Relaxed structures: TiMo2Ge6

One point defect at a time was put into TiMo2Ge6: Ge vacancy (next to 5 Ge, 2 Mo and 3 Ti); Ti-on-Ge antisite (next to 5 Ge, 2 Mo and 3 Ti); Mo vacancy. The perfect cell has 36 atoms. Its lattice was held, and the atoms relaxed.

A neutral Ge vacancy (next to 5 Ge, 2 Mo and 3 Ti) in TiMo2Ge6 (C222), 36-atom cell, relaxed in r2SCAN:
35
Lattice="-4.8944 0 6.6615 4.8944 0 6.6615 -4.8944 8.4286 0" pbc="T T T"
Mo -1.211 2.116 2.183
Ge -1.264 4.953 2.228
Mo -3.697 6.312 2.313
Mo -6.091 6.312 4.349
Ge -1.214 3.511 4.442
Ge -3.655 7.739 4.447
Ge -1.238 0.702 4.458
Mo -3.654 2.121 4.454
Mo 1.211 2.116 4.479
Ge -3.71 4.922 4.484
Mo -1.225 6.323 4.47
Ti 0.036 0.039 6.672
Ti 4.858 0.039 6.651
Ge -2.447 1.213 6.662
Ge 2.447 1.321 6.662
Ge -4.879 2.895 6.652
Ge -0.015 2.895 6.671
Ti -2.447 4.215 6.662
Ti 2.447 4.15 6.662
Ge -5.088 5.697 6.666
Ge 0.194 5.697 6.657
Ge -2.447 7.059 6.662
Ge -6.25 7.655 8.729
Ge -1.184 4.922 8.839
Ge -3.657 0.702 8.865
Mo -1.24 2.121 8.869
Ge -3.681 3.511 8.881
Ge 1.214 3.493 8.897
Mo -3.669 6.323 8.853
Ge -1.24 7.739 8.876
Ge 1.184 0.653 8.953
Ge -1.184 0.653 11.031
Ge -1.214 3.493 11.087
Ge -3.63 4.953 11.095
Ge -3.538 7.655 11.256

A neutral Ge vacancy (next to 5 Ge, 2 Mo and 3 Ti) in TiMo2Ge6 (C222), 36-atom cell, relaxed in PBEsol:
35
Lattice="-4.8604 0 6.645 4.8604 0 6.645 -4.8604 8.3741 0" pbc="T T T"
Mo -1.207 2.103 2.183
Ge -1.253 4.912 2.223
Mo -3.671 6.273 2.301
Mo -6.049 6.273 4.344
Ge -1.22 0.701 4.443
Mo -3.63 2.107 4.444
Ge -1.208 3.492 4.434
Ge -3.63 7.69 4.437
Mo 1.207 2.103 4.462
Ge -3.681 4.891 4.475
Mo -1.214 6.283 4.453
Ti 4.824 0.038 6.639
Ge -2.43 1.206 6.645
Ge 2.43 1.321 6.645
Ge -4.846 2.869 6.636
Ti 2.43 4.131 6.645
Ti -2.43 4.183 6.645
Ge 0.191 5.67 6.639
Ge -2.43 6.997 6.645
Ti 0.037 0.038 6.651
Ge -0.014 2.869 6.654
Ge -5.051 5.67 6.651
Ge -6.208 7.604 8.695
Ge -3.64 0.701 8.847
Mo -1.23 2.107 8.846
Ge -1.18 4.891 8.815
Mo -3.646 6.283 8.837
Ge 1.169 0.645 8.931
Ge -3.652 3.492 8.856
Ge 1.208 3.472 8.874
Ge -1.231 7.69 8.853
Ge -1.169 0.645 11.004
Ge -1.208 3.472 11.061
Ge -3.607 4.912 11.067
Ge -3.512 7.604 11.24

A neutral Ti-on-Ge antisite (next to 5 Ge, 2 Mo and 3 Ti) in TiMo2Ge6 (C222), 36-atom cell, relaxed in r2SCAN:
36
Lattice="-4.8944 0 6.6615 4.8944 0 6.6615 -4.8944 8.4286 0" pbc="T T T"
Mo -1.203 2.112 2.198
Mo -3.676 6.32 2.305
Ge -1.222 3.512 4.438
Mo -6.113 6.32 4.356
Ge -1.236 0.704 4.455
Mo -3.65 2.129 4.458
Mo 1.203 2.112 4.463
Ge -3.703 4.918 4.477
Mo -1.247 6.322 4.473
Ge -3.669 7.744 4.462
Ti 0.022 0.014 6.705
Ge -2.447 1.259 6.662
Ge 2.447 1.358 6.662
Ge -4.872 2.876 6.663
Ge -0.022 2.876 6.66
Ti 2.447 4.127 6.662
Ti -2.447 4.221 6.662
Ge -4.962 5.626 6.656
Ge 0.068 5.626 6.667
Ti -7.342 6.906 6.662
Ge -2.447 7.063 6.662
Ge -1.191 4.918 8.846
Ge -3.658 0.704 8.868
Ge 1.23 0.707 8.917
Mo -1.244 2.129 8.865
Ge -3.672 3.512 8.885
Ge 1.215 3.509 8.893
Ge -6.147 4.973 8.882
Mo -3.647 6.322 8.85
Ge -6.147 7.709 8.869
Ge -1.225 7.744 8.861
Ge -1.23 0.707 11.068
Ge -1.215 3.509 11.091
Ge -3.641 4.973 11.102
Ge -3.642 7.709 11.116
Ti -0.022 0.014 13.279

A neutral Ti-on-Ge antisite (next to 5 Ge, 2 Mo and 3 Ti) in TiMo2Ge6 (C222), 36-atom cell, relaxed in PBEsol:
36
Lattice="-4.8604 0 6.645 4.8604 0 6.645 -4.8604 8.3741 0" pbc="T T T"
Mo -1.198 2.1 2.197
Ge -3.65 3.488 2.224
Mo -3.649 6.279 2.299
Mo -6.072 6.279 4.346
Ge -1.224 0.699 4.442
Mo -3.625 2.115 4.444
Mo 1.198 2.1 4.448
Ge -1.216 3.493 4.429
Ge -3.673 4.884 4.466
Mo -1.239 6.28 4.455
Ge -3.647 7.695 4.452
Ge -2.43 1.262 6.645
Ge 2.43 1.356 6.645
Ge -4.841 2.848 6.646
Ge -0.02 2.848 6.644
Ti 2.43 4.112 6.645
Ti -2.43 4.192 6.645
Ge -4.923 5.598 6.637
Ti -7.291 6.862 6.645
Ge -2.43 7.007 6.645
Ti 0.018 0.013 6.684
Ge 0.063 5.598 6.653
Ge -3.636 0.699 8.848
Mo -1.235 2.115 8.846
Ge -1.188 4.884 8.824
Mo -3.622 6.28 8.835
Ge -6.105 7.661 8.841
Ge -1.214 7.695 8.838
Ge 1.214 0.699 8.891
Ge -3.645 3.493 8.861
Ge -6.101 4.933 8.858
Ge -1.214 0.699 11.044
Ge -1.21 3.488 11.066
Ge -3.619 4.933 11.077
Ge -3.616 7.661 11.094
Ti -0.018 0.013 13.251

A neutral Mo vacancy in TiMo2Ge6 (C222), 36-atom cell, relaxed in r2SCAN:
{"group": "C2", "cell": {"a": 9.789, "b": 13.323, "c": 9.747, "beta": 120.14}, "sites": [["Ge", "4c", 0.079, 0.7503, 0.4091], ["Ge", "4c", 0.0791, 0.248, 0.9097], ["Ge", "4c", 0.0801, 0.7543, 0.9235], ["Ge", "4c", 0.0802, 0.583, 0.1666], ["Ge", "4c", 0.0815, 0.2507, 0.4098], ["Ge", "4c", 0.0816, 0.0783, 0.1561], ["Ge", "4c", 0.0828, 0.5834, 0.6672], ["Ge", "4c", 0.0833, 0.0833, 0.6654], ["Ge", "4c", 0.1649, 0.9177, 0.33], ["Ge", "4c", 0.1656, 0.9179, 0.8369], ["Ge", "4c", 0.1668, 0.4171, 0.334], ["Ge", "4c", 0.1693, 0.4159, 0.8355], ["Mo", "2a", 0, 0.4149, 0], ["Mo", "2b", 0, 0.4164, 0.5], ["Mo", "2b", 0, 0.9158, 0.5], ["Mo", "4c", 0.248, 0.5857, 0.4995], ["Mo", "4c", 0.2491, 0.5847, 0.9972], ["Ti", "4c", 0.2483, 0.2483, 0.7478], ["Ti", "4c", 0.2495, 0.7501, 0.7515]]}

A neutral Mo vacancy in TiMo2Ge6 (C222), 36-atom cell, relaxed in PBEsol:
{"group": "C2", "cell": {"a": 9.721, "b": 13.29, "c": 9.682, "beta": 120.13}, "sites": [["Ge", "4c", 0.0796, 0.2481, 0.9108], ["Ge", "4c", 0.0796, 0.7501, 0.4104], ["Ge", "4c", 0.0806, 0.5835, 0.1665], ["Ge", "4c", 0.0806, 0.7547, 0.9238], ["Ge", "4c", 0.0819, 0.0784, 0.1568], ["Ge", "4c", 0.082, 0.2507, 0.4108], ["Ge", "4c", 0.0834, 0.0834, 0.6657], ["Ge", "4c", 0.0835, 0.5834, 0.6675], ["Ge", "4c", 0.1653, 0.917, 0.3302], ["Ge", "4c", 0.166, 0.9179, 0.8363], ["Ge", "4c", 0.1665, 0.4171, 0.3334], ["Ge", "4c", 0.1703, 0.4157, 0.8358], ["Mo", "2a", 0, 0.4153, 0], ["Mo", "2b", 0, 0.4165, 0.5], ["Mo", "2b", 0, 0.916, 0.5], ["Mo", "4c", 0.2485, 0.5851, 0.5], ["Mo", "4c", 0.2488, 0.5846, 0.9975], ["Ti", "4c", 0.2483, 0.2484, 0.7479], ["Ti", "4c", 0.2493, 0.7502, 0.7515]]}
